Relaxed structures from a DFT study of the recoil ejection of Cl from the surface of Ge(100)-(2×1), with one Cl on each dimer atom

They can include metastable forms, forms that only their symmetry keeps from distorting, and reference structures, such as a clean host or a free molecule. Many lattices were held, and may come from another functional. Learned potentials proposed many of the starting structures, and made any amorphous part.

A slab (8 Cl, 56 Ge and 16 H atoms), relaxed in r2SCAN with the first 32 atoms held:
80
Lattice="11.3135 0 0 0 11.3135 0 0 0 25.3" pbc="T T F"
H 3.676 0.848 2.005
H 9.331 0.846 2
H 4.809 1.98 2.005
H 10.467 1.982 2
H 0.846 3.674 2
H 6.505 3.676 2.005
H 1.982 4.811 2
H 7.637 4.809 2.005
H 3.674 6.503 2
H 9.333 6.505 2.005
H 4.811 7.639 2
H 10.465 7.637 2.005
H 0.848 9.333 2.005
H 6.503 9.331 2
H 1.98 10.465 2.005
H 7.639 10.467 2
Ge 2.828 0 2.937
Ge 8.485 0 2.937
Ge 0 2.828 2.937
Ge 5.657 2.828 2.937
Ge 2.828 5.657 2.937
Ge 8.485 5.657 2.937
Ge 0 8.485 2.937
Ge 5.657 8.485 2.937
Ge 1.414 1.414 4.351
Ge 7.071 1.414 4.351
Ge 4.243 4.243 4.351
Ge 9.899 4.243 4.351
Ge 1.414 7.071 4.351
Ge 7.071 7.071 4.351
Ge 4.243 9.899 4.351
Ge 9.899 9.899 4.351
Ge 11.294 0.02 5.757
Ge 2.808 2.848 5.758
Ge 8.504 2.809 5.757
Ge 0.019 5.638 5.757
Ge 5.637 5.676 5.758
Ge 2.848 8.466 5.757
Ge 8.465 8.505 5.758
Ge 5.676 11.294 5.757
Ge 4.242 1.414 7.093
Ge 7.071 4.243 7.093
Ge 9.899 7.071 7.093
Ge 1.414 9.9 7.093
Ge 9.899 1.414 7.243
Ge 1.414 4.243 7.243
Ge 4.242 7.071 7.243
Ge 7.07 9.9 7.243
Ge 2.829 0 8.468
Ge 5.657 2.828 8.468
Ge 8.485 5.657 8.468
Ge 0 8.485 8.468
Ge 8.485 0.001 8.697
Ge 0 2.828 8.697
Ge 2.828 5.657 8.697
Ge 5.656 8.485 8.697
Ge 1.477 1.352 10.011
Ge 7.008 1.476 10.012
Ge 4.305 4.181 10.011
Ge 9.836 4.304 10.012
Ge 7.133 7.009 10.01
Ge 1.352 7.133 10.012
Ge 9.961 9.838 10.011
Ge 4.179 9.961 10.012
Ge 5.133 0.523 11.262
Ge 3.351 2.305 11.262
Ge 7.96 3.352 11.263
Ge 6.18 5.135 11.261
Ge 10.79 6.179 11.26
Ge 9.009 7.962 11.26
Ge 2.304 9.008 11.263
Ge 0.523 10.791 11.261
Cl -0.001 0.001 13.288
Cl 5.655 0.003 13.29
Cl 2.828 2.826 13.289
Cl 8.482 2.834 13.291
Cl -0.001 5.66 13.289
Cl 5.656 5.659 13.287
Cl 2.824 8.49 13.292
Cl 8.486 8.482 13.288
